Relaxed crystal structures

Cs2LiNbSe4 (Fddd), relaxed in r2SCAN+rVV10:
{"group": "Fddd", "origin": 2, "cell": {"a": 6.191, "b": 14.156, "c": 25.218}, "sites": [["Cs", "16g", 0.125, 0.125, 0.4465], ["Li", "8a", 0.125, 0.125, 0.125], ["Nb", "8b", 0.125, 0.125, 0.625], ["Se", "32h", 0.1049, 0.2783, 0.9293]]}

K2LiNbSe4 (Fddd), relaxed in r2SCAN+rVV10:
{"group": "Fddd", "origin": 2, "cell": {"a": 6.119, "b": 13.334, "c": 23.321}, "sites": [["K", "16g", 0.125, 0.125, 0.4447], ["Li", "8a", 0.125, 0.125, 0.125], ["Nb", "8b", 0.125, 0.125, 0.625], ["Se", "32h", 0.1039, 0.2705, 0.9334]]}

Rb2LiNbS4 (Fddd), relaxed in r2SCAN+rVV10:
{"group": "Fddd", "origin": 2, "cell": {"a": 5.912, "b": 13.31, "c": 23.397}, "sites": [["Rb", "16g", 0.125, 0.125, 0.4462], ["Li", "8a", 0.125, 0.125, 0.125], ["Nb", "8b", 0.125, 0.125, 0.625], ["S", "32h", 0.1033, 0.2767, 0.9298]]}

Rb2NaNbS4 (Fddd), relaxed in r2SCAN+rVV10:
{"group": "Fddd", "origin": 2, "cell": {"a": 6.569, "b": 13.518, "c": 22.629}, "sites": [["Rb", "16g", 0.125, 0.125, 0.4427], ["Na", "8a", 0.125, 0.125, 0.125], ["Nb", "8b", 0.125, 0.125, 0.625], ["S", "32h", 0.073, 0.2754, 0.9327]]}

Cs2LiTaTe4 (Fddd), relaxed in r2SCAN+rVV10:
{"group": "Fddd", "origin": 2, "cell": {"a": 6.622, "b": 14.763, "c": 26.651}, "sites": [["Cs", "16g", 0.125, 0.125, 0.4452], ["Li", "8a", 0.125, 0.125, 0.125], ["Ta", "8b", 0.125, 0.125, 0.625], ["Te", "32h", 0.106, 0.2744, 0.9316]]}

Cs2LiNbTe4 (Fddd), relaxed in r2SCAN+rVV10:
{"group": "Fddd", "origin": 2, "cell": {"a": 6.624, "b": 14.747, "c": 26.629}, "sites": [["Cs", "16g", 0.125, 0.125, 0.4452], ["Li", "8a", 0.125, 0.125, 0.125], ["Nb", "8b", 0.125, 0.125, 0.625], ["Te", "32h", 0.1067, 0.2741, 0.9317]]}

Cs2LiNbS4 (Fddd), relaxed in r2SCAN+rVV10:
{"group": "Fddd", "origin": 2, "cell": {"a": 5.957, "b": 13.832, "c": 24.532}, "sites": [["Cs", "16g", 0.125, 0.125, 0.4473], ["Li", "8a", 0.125, 0.125, 0.125], ["Nb", "8b", 0.125, 0.125, 0.625], ["S", "32h", 0.1034, 0.2812, 0.9274]]}

Rb2LiNbSe4 (Fddd), relaxed in r2SCAN+rVV10:
{"group": "Fddd", "origin": 2, "cell": {"a": 6.146, "b": 13.652, "c": 24.137}, "sites": [["Rb", "16g", 0.125, 0.125, 0.4454], ["Li", "8a", 0.125, 0.125, 0.125], ["Nb", "8b", 0.125, 0.125, 0.625], ["Se", "32h", 0.1048, 0.2738, 0.9316]]}

Cs2NaNbSe4 (Fddd), relaxed in r2SCAN+rVV10:
{"group": "Fddd", "origin": 2, "cell": {"a": 6.78, "b": 14.212, "c": 24.804}, "sites": [["Cs", "16g", 0.125, 0.125, 0.4444], ["Na", "8a", 0.125, 0.125, 0.125], ["Nb", "8b", 0.125, 0.125, 0.625], ["Se", "32h", 0.0772, 0.2759, 0.9312]]}
